Relaxed structures from a DFT study of an ordered alloy with Zn on 1 of 8 Al sites in AlN (P63mc); wurtzite structure, neutral Al7ZnN8 cell of symmetry P3m1, in tension along [0001]

They can include metastable forms, forms that only their symmetry keeps from distorting, and reference structures, such as a clean host or a free molecule. Many lattices were held, and may come from another functional.

The crystal with its guest (Al7ZnN8, net moment 1 μB), relaxed in r2SCAN with its tensile strain held at 1% and its other strains free:
{"group": "P3m1", "cell": {"a": 6.213, "c": 5.101}, "sites": [["Al", "1b", "1/3", "2/3", 0.5014], ["Al", "3d", 0.0032, 0.5016, 0.998], ["Al", "3d", 0.3353, 0.1676, 0.5021], ["N", "1a", 0, 0, 0.5988], ["N", "1b", "1/3", "2/3", 0.1246], ["N", "3d", 0.0013, 0.5007, 0.6256], ["N", "3d", 0.352, 0.176, 0.1305], ["Zn", "1a", 0, 0, 0.9905]]}

The crystal with its guest (Al7ZnN8, net moment 1 μB), relaxed in r2SCAN with its tensile strain held at 2.5% and its other strains free:
{"group": "P3m1", "cell": {"a": 6.195, "c": 5.177}, "sites": [["Al", "1c", "2/3", "1/3", 0.4993], ["Al", "3d", 0.1657, 0.3314, 0.4991], ["Al", "3d", 0.3365, 0.1683, 0.0031], ["N", "1b", "1/3", "2/3", 0.4006], ["N", "1c", "2/3", "1/3", 0.8741], ["N", "3d", 0.1575, 0.3149, 0.8678], ["N", "3d", 0.3345, 0.1673, 0.373], ["Zn", "1b", "1/3", "2/3", 0.0132]]}

The crystal with its guest (Al7ZnN8, net moment 1 μB), relaxed in r2SCAN with its tensile strain held at 5% and its other strains free:
{"group": "P3m1", "cell": {"a": 6.172, "c": 5.303}, "sites": [["Al", "1a", 0, 0, 0.5002], ["Al", "3d", 0.0017, 0.5009, 0.5007], ["Al", "3d", 0.1651, 0.3302, 0.0044], ["N", "1a", 0, 0, 0.873], ["N", "1c", "2/3", "1/3", 0.3995], ["N", "3d", 0.0184, 0.5092, 0.8658], ["N", "3d", 0.1662, 0.3325, 0.3712], ["Zn", "1c", "2/3", "1/3", 0.0171]]}

The crystal with its guest (Al7ZnN8, net moment 1 μB), relaxed in r2SCAN with its tensile strain held at 7.5% and its other strains free:
{"group": "P3m1", "cell": {"a": 6.156, "c": 5.429}, "sites": [["Al", "1c", "2/3", "1/3", 0.5], ["Al", "3d", 0.1657, 0.3314, 0.5017], ["Al", "3d", 0.3363, 0.1681, 0.0049], ["N", "1b", "1/3", "2/3", 0.4], ["N", "1c", "2/3", "1/3", 0.8726], ["N", "3d", 0.1576, 0.3151, 0.8643], ["N", "3d", 0.3339, 0.1669, 0.3701], ["Zn", "1b", "1/3", "2/3", 0.0202]]}

The crystal with its guest (Al7ZnN8, net moment 1 μB), relaxed in r2SCAN with its tensile strain held at 10% and its other strains free:
{"group": "P3m1", "cell": {"a": 6.141, "c": 5.556}, "sites": [["Al", "1b", "1/3", "2/3", 0.5016], ["Al", "3d", 0.003, 0.5015, 0.9952], ["Al", "3d", 0.3354, 0.1677, 0.4978], ["N", "1a", 0, 0, 0.5995], ["N", "1b", "1/3", "2/3", 0.1268], ["N", "3d", 0.0004, 0.5002, 0.6302], ["N", "3d", 0.3513, 0.1757, 0.1365], ["Zn", "1a", 0, 0, 0.9771]]}

The crystal with its guest (Al7ZnN8, net moment 1 μB), relaxed in r2SCAN with its tensile strain held at 12.5% and its other strains free:
{"group": "P3m1", "cell": {"a": 6.133, "c": 5.682}, "sites": [["Al", "1b", "1/3", "2/3", 0.5053], ["Al", "3d", 0.0028, 0.5014, 0.9964], ["Al", "3d", 0.3355, 0.1677, 0.498], ["N", "1a", 0, 0, 0.5984], ["N", "1b", "1/3", "2/3", 0.124], ["N", "3d", 0.351, 0.1755, 0.1364], ["N", "3d", 0.5001, 0.0001, 0.6294], ["Zn", "1a", 0, 0, 0.9758]]}

The crystal with its guest (Al7ZnN8, net moment 1 μB), relaxed in r2SCAN with its tensile strain held at 17.5% and its other strains free:
{"group": "P3m1", "cell": {"a": 6.158, "c": 5.934}, "sites": [["Al", "1a", 0, 0, 0.6556], ["Al", "3d", 0.0032, 0.5016, 0.4973], ["Al", "3d", 0.1727, 0.3454, 0.9869], ["N", "1a", 0, 0, 0.9893], ["N", "1c", "2/3", "1/3", 0.5766], ["N", "3d", 0.0216, 0.5108, 0.1359], ["N", "3d", 0.1737, 0.3474, 0.6294], ["Zn", "1c", "2/3", "1/3", 0.0139]]}

The crystal with its guest (Al7ZnN8, net moment 1 μB), relaxed in r2SCAN with its tensile strain held at 16.25% and its other strains free:
{"group": "P3m1", "cell": {"a": 6.135, "c": 5.871}, "sites": [["Al", "1b", "1/3", "2/3", 0.5195], ["Al", "3d", 0.0023, 0.5012, 0.001], ["Al", "3d", 0.3353, 0.1676, 0.4993], ["N", "1a", 0, 0, 0.5947], ["N", "1b", "1/3", "2/3", 0.1123], ["N", "3d", 0.3505, 0.1752, 0.1345], ["N", "3d", 0.5009, 0.0018, 0.6252], ["Zn", "1a", 0, 0, 0.9778]]}

The crystal with its guest (Al7ZnN8, net moment 1 μB), relaxed in r2SCAN with its tensile strain held at 15% and its other strains free:
{"group": "P3m1", "cell": {"a": 6.133, "c": 5.808}, "sites": [["Al", "1b", "1/3", "2/3", 0.5172], ["Al", "3d", 0.0024, 0.5012, 0.9988], ["Al", "3d", 0.3353, 0.1677, 0.498], ["N", "1a", 0, 0, 0.5957], ["N", "1b", "1/3", "2/3", 0.1141], ["N", "3d", 0.3508, 0.1754, 0.1358], ["N", "3d", 0.5008, 0.0017, 0.6273], ["Zn", "1a", 0, 0, 0.9774]]}

The crystal with its guest (Al7ZnN8, net moment 1 μB), relaxed in r2SCAN with its tensile strain held at 16.57% and its other strains free, with forces of up to 0.11 eV/Å left:
{"group": "P3m1", "cell": {"a": 6.137, "c": 5.887}, "sites": [["Al", "1c", "2/3", "1/3", 0.4785], ["Al", "3d", 0.1657, 0.3315, 0.5003], ["Al", "3d", 0.3355, 0.1677, 0.9983], ["N", "1b", "1/3", "2/3", 0.4057], ["N", "1c", "2/3", "1/3", 0.8897], ["N", "3d", 0.1581, 0.3163, 0.8659], ["N", "3d", 0.3313, 0.1656, 0.3758], ["Zn", "1b", "1/3", "2/3", 0.0212]]}

The crystal with its guest (Al7ZnN8, net moment 1 μB), relaxed in r2SCAN with its tensile strain held at 15.93% and its other strains free:
{"group": "P3m1", "cell": {"a": 6.134, "c": 5.855}, "sites": [["Al", "1c", "2/3", "1/3", 0.5238], ["Al", "3d", 0.1657, 0.3315, 0.4982], ["Al", "3d", 0.3352, 0.1676, 0.9996], ["N", "1b", "1/3", "2/3", 0.5946], ["N", "1c", "2/3", "1/3", 0.1083], ["N", "3d", 0.1579, 0.3159, 0.1355], ["N", "3d", 0.3309, 0.1655, 0.6263], ["Zn", "1b", "1/3", "2/3", 0.9784]]}

The crystal with its guest (Al7ZnN8, net moment 1 μB), relaxed in r2SCAN with its tensile strain held at 15.62% and its other strains free:
{"group": "P3m1", "cell": {"a": 6.134, "c": 5.839}, "sites": [["Al", "1b", "1/3", "2/3", 0.5231], ["Al", "3d", 0.0021, 0.501, 0.9992], ["Al", "3d", 0.3354, 0.1677, 0.498], ["N", "1a", 0, 0, 0.595], ["N", "1b", "1/3", "2/3", 0.1095], ["N", "3d", 0.3508, 0.1754, 0.1356], ["N", "3d", 0.5012, 0.0023, 0.6269], ["Zn", "1a", 0, 0, 0.9772]]}

The crystal with its guest (Al7ZnN8, net moment 0.7 μB), relaxed in PBEsol with its tensile strain held at 1% and its other strains free:
{"group": "P3m1", "cell": {"a": 6.227, "c": 5.098}, "sites": [["Al", "1b", "1/3", "2/3", 0.5011], ["Al", "3d", 0.0026, 0.5013, 0.9984], ["Al", "3d", 0.3352, 0.1676, 0.5018], ["N", "1a", 0, 0, 0.6019], ["N", "1b", "1/3", "2/3", 0.1243], ["N", "3d", 0.0014, 0.5007, 0.6249], ["N", "3d", 0.3496, 0.1748, 0.1295], ["Zn", "1a", 0, 0, 0.9929]]}

The crystal with its guest (Al7ZnN8, net moment 0.6 μB), relaxed in PBEsol with its tensile strain held at 2.5% and its other strains free:
{"group": "P3m1", "cell": {"a": 6.205, "c": 5.174}, "sites": [["Al", "1c", "2/3", "1/3", 0.5001], ["Al", "3d", 0.1658, 0.3316, 0.5004], ["Al", "3d", 0.336, 0.168, 0.9969], ["N", "1b", "1/3", "2/3", 0.6029], ["N", "1c", "2/3", "1/3", 0.1259], ["N", "3d", 0.1587, 0.3174, 0.1315], ["N", "3d", 0.3346, 0.1673, 0.6267], ["Zn", "1b", "1/3", "2/3", 0.9885]]}

The crystal with its guest (Al7ZnN8, net moment 0.7 μB), relaxed in PBEsol with its tensile strain held at 5% and its other strains free:
{"group": "P3m1", "cell": {"a": 6.18, "c": 5.3}, "sites": [["Al", "1a", 0, 0, 0.501], ["Al", "3d", 0.0019, 0.5009, 0.5013], ["Al", "3d", 0.1654, 0.3308, 0.0047], ["N", "1a", 0, 0, 0.8725], ["N", "1c", "2/3", "1/3", 0.3964], ["N", "3d", 0.0159, 0.5079, 0.8662], ["N", "3d", 0.1662, 0.3323, 0.3715], ["Zn", "1c", "2/3", "1/3", 0.0152]]}

The crystal with its guest (Al7ZnN8, net moment 0.8 μB), relaxed in PBEsol with its tensile strain held at 7.5% and its other strains free:
{"group": "P3m1", "cell": {"a": 6.159, "c": 5.427}, "sites": [["Al", "1a", 0, 0, 0.5011], ["Al", "3d", 0.0019, 0.5009, 0.5025], ["Al", "3d", 0.1654, 0.3308, 0.0057], ["N", "1a", 0, 0, 0.8715], ["N", "1c", "2/3", "1/3", 0.396], ["N", "3d", 0.0159, 0.5079, 0.8645], ["N", "3d", 0.1663, 0.3326, 0.3701], ["Zn", "1c", "2/3", "1/3", 0.0191]]}

The crystal with its guest (Al7ZnN8, net moment 0.8 μB), relaxed in PBEsol with its tensile strain held at 10% and its other strains free:
{"group": "P3m1", "cell": {"a": 6.143, "c": 5.553}, "sites": [["Al", "1a", 0, 0, 0.4999], ["Al", "3d", 0.002, 0.501, 0.4969], ["Al", "3d", 0.1654, 0.3308, 0.9941], ["N", "1a", 0, 0, 0.1281], ["N", "1c", "2/3", "1/3", 0.6036], ["N", "3d", 0.0158, 0.5079, 0.1364], ["N", "3d", 0.1665, 0.3329, 0.6306], ["Zn", "1c", "2/3", "1/3", 0.9785]]}

The crystal with its guest (Al7ZnN8, net moment 0.9 μB), relaxed in PBEsol with its tensile strain held at 12.5% and its other strains free:
{"group": "P3m1", "cell": {"a": 6.134, "c": 5.679}, "sites": [["Al", "1a", 0, 0, 0.5024], ["Al", "3d", 0.002, 0.501, 0.4968], ["Al", "3d", 0.1654, 0.3309, 0.995], ["N", "1a", 0, 0, 0.1262], ["N", "1c", "2/3", "1/3", 0.6025], ["N", "3d", 0.0157, 0.5078, 0.1365], ["N", "3d", 0.1667, 0.3334, 0.6303], ["Zn", "1c", "2/3", "1/3", 0.9771]]}

The crystal with its guest (Al7ZnN8, net moment 0.9 μB), relaxed in PBEsol with its tensile strain held at 15% and its other strains free:
{"group": "P3m1", "cell": {"a": 6.131, "c": 5.805}, "sites": [["Al", "1a", 0, 0, 0.5078], ["Al", "3d", 0.002, 0.501, 0.4978], ["Al", "3d", 0.1655, 0.3311, 0.9965], ["N", "1a", 0, 0, 0.122], ["N", "1c", "2/3", "1/3", 0.6004], ["N", "3d", 0.0155, 0.5077, 0.136], ["N", "3d", 0.167, 0.334, 0.6285], ["Zn", "1c", "2/3", "1/3", 0.9774]]}

The crystal with its guest (Al7ZnN8, net moment 0.9 μB), relaxed in PBEsol with its tensile strain held at 17.5% and its other strains free:
{"group": "P3m1", "cell": {"a": 6.139, "c": 5.931}, "sites": [["Al", "1a", 0, 0, 0.5209], ["Al", "3d", 0.0017, 0.5008, 0.499], ["Al", "3d", 0.1658, 0.3315, 0.0003], ["N", "1a", 0, 0, 0.1106], ["N", "1c", "2/3", "1/3", 0.5966], ["N", "3d", 0.0154, 0.5077, 0.1337], ["N", "3d", 0.1678, 0.3357, 0.6248], ["Zn", "1c", "2/3", "1/3", 0.9825]]}

The crystal with its guest (Al7ZnN8, net moment 0.9 μB), relaxed in PBEsol with its tensile strain held at 16.25% and its other strains free:
{"group": "P3m1", "cell": {"a": 6.133, "c": 5.868}, "sites": [["Al", "1a", 0, 0, 0.4821], ["Al", "3d", 0.0018, 0.5009, 0.5026], ["Al", "3d", 0.1657, 0.3315, 0.0025], ["N", "1a", 0, 0, 0.8865], ["N", "1c", "2/3", "1/3", 0.4017], ["N", "3d", 0.0156, 0.5078, 0.8644], ["N", "3d", 0.1677, 0.3354, 0.3726], ["Zn", "1c", "2/3", "1/3", 0.0195]]}

The crystal with its guest (Al7ZnN8, net moment 1 μB), relaxed in RPBE with its tensile strain held at 1% and its other strains free:
{"group": "P3m1", "cell": {"a": 6.305, "c": 5.167}, "sites": [["Al", "1a", 0, 0, 0.5018], ["Al", "3d", 0.0025, 0.5012, 0.5017], ["Al", "3d", 0.1653, 0.3305, 0.9984], ["N", "1a", 0, 0, 0.1246], ["N", "1c", "2/3", "1/3", 0.5971], ["N", "3d", 0.0198, 0.5099, 0.1305], ["N", "3d", 0.166, 0.3319, 0.6256], ["Zn", "1c", "2/3", "1/3", 0.992]]}

The crystal with its guest (Al7ZnN8, net moment 1 μB), relaxed in RPBE with its tensile strain held at 2.5% and its other strains free:
{"group": "P3m1", "cell": {"a": 6.285, "c": 5.244}, "sites": [["Al", "1b", "1/3", "2/3", 0.4989], ["Al", "3d", 0.0029, 0.5015, 0.0027], ["Al", "3d", 0.3356, 0.1678, 0.4993], ["N", "1a", 0, 0, 0.4021], ["N", "1b", "1/3", "2/3", 0.8742], ["N", "3d", 0.0013, 0.5006, 0.3729], ["N", "3d", 0.3528, 0.1764, 0.8676], ["Zn", "1a", 0, 0, 0.0133]]}

The crystal with its guest (Al7ZnN8, net moment 1 μB), relaxed in RPBE with its tensile strain held at 5% and its other strains free:
{"group": "P3m1", "cell": {"a": 6.261, "c": 5.372}, "sites": [["Al", "1b", "1/3", "2/3", 0.4994], ["Al", "3d", 0.0028, 0.5014, 0.004], ["Al", "3d", 0.3356, 0.1678, 0.5008], ["N", "1a", 0, 0, 0.4016], ["N", "1b", "1/3", "2/3", 0.8729], ["N", "3d", 0.001, 0.5005, 0.3711], ["N", "3d", 0.3527, 0.1763, 0.8655], ["Zn", "1a", 0, 0, 0.0177]]}

The crystal with its guest (Al7ZnN8, net moment 1 μB), relaxed in RPBE with its tensile strain held at 7.5% and its other strains free:
{"group": "P3m1", "cell": {"a": 6.244, "c": 5.499}, "sites": [["Al", "1a", 0, 0, 0.501], ["Al", "3d", 0.0024, 0.5012, 0.4982], ["Al", "3d", 0.1653, 0.3306, 0.9955], ["N", "1a", 0, 0, 0.1277], ["N", "1c", "2/3", "1/3", 0.5981], ["N", "3d", 0.0192, 0.5096, 0.136], ["N", "3d", 0.1663, 0.3327, 0.6299], ["Zn", "1c", "2/3", "1/3", 0.9786]]}

The crystal with its guest (Al7ZnN8, net moment 1 μB), relaxed in RPBE with its tensile strain held at 10% and its other strains free:
{"group": "P3m1", "cell": {"a": 6.23, "c": 5.627}, "sites": [["Al", "1b", "1/3", "2/3", 0.503], ["Al", "3d", 0.0027, 0.5013, 0.996], ["Al", "3d", 0.3358, 0.1679, 0.4978], ["N", "1a", 0, 0, 0.5973], ["N", "1b", "1/3", "2/3", 0.1264], ["N", "3d", 0.0003, 0.5001, 0.6299], ["N", "3d", 0.3524, 0.1762, 0.1366], ["Zn", "1a", 0, 0, 0.9764]]}

The crystal with its guest (Al7ZnN8, net moment 1 μB), relaxed in RPBE with its tensile strain held at 12.5% and its other strains free:
{"group": "P3m1", "cell": {"a": 6.224, "c": 5.755}, "sites": [["Al", "1b", "1/3", "2/3", 0.4927], ["Al", "3d", 0.0026, 0.5013, 0.0024], ["Al", "3d", 0.3357, 0.1679, 0.5021], ["N", "1a", 0, 0, 0.404], ["N", "1b", "1/3", "2/3", 0.8771], ["N", "3d", 0.3521, 0.1761, 0.8637], ["N", "3d", 0.5002, 0.0003, 0.3711], ["Zn", "1a", 0, 0, 0.0244]]}

The crystal with its guest (Al7ZnN8, net moment 1 μB), relaxed in RPBE with its tensile strain held at 15% and its other strains free:
{"group": "P3m1", "cell": {"a": 6.225, "c": 5.883}, "sites": [["Al", "1c", "2/3", "1/3", 0.5185], ["Al", "3d", 0.1655, 0.3311, 0.4991], ["Al", "3d", 0.3355, 0.1678, 0.0007], ["N", "1b", "1/3", "2/3", 0.5929], ["N", "1c", "2/3", "1/3", 0.1141], ["N", "3d", 0.1575, 0.3149, 0.1351], ["N", "3d", 0.3318, 0.1659, 0.6255], ["Zn", "1b", "1/3", "2/3", 0.9774]]}

The crystal with its guest (Al7ZnN8, net moment 1 μB), relaxed in RPBE with its tensile strain held at 15.31% and its other strains free:
{"group": "P3m1", "cell": {"a": 6.226, "c": 5.899}, "sites": [["Al", "1a", 0, 0, 0.5225], ["Al", "3d", 0.0021, 0.5011, 0.4988], ["Al", "3d", 0.1656, 0.3313, 0.0014], ["N", "1a", 0, 0, 0.1105], ["N", "1c", "2/3", "1/3", 0.5925], ["N", "3d", 0.0184, 0.5092, 0.1348], ["N", "3d", 0.1677, 0.3354, 0.625], ["Zn", "1c", "2/3", "1/3", 0.9784]]}

The crystal with its guest (Al7ZnN8, net moment 1 μB), relaxed in RPBE with its tensile strain held at 14.3% and its other strains free:
{"group": "P3m1", "cell": {"a": 6.223, "c": 5.847}, "sites": [["Al", "1a", 0, 0, 0.5189], ["Al", "3d", 0.0024, 0.5012, 0.4979], ["Al", "3d", 0.1656, 0.3312, 0.9991], ["N", "1a", 0, 0, 0.1138], ["N", "1c", "2/3", "1/3", 0.5939], ["N", "3d", 0.0187, 0.5093, 0.136], ["N", "3d", 0.1675, 0.335, 0.6274], ["Zn", "1c", "2/3", "1/3", 0.9761]]}
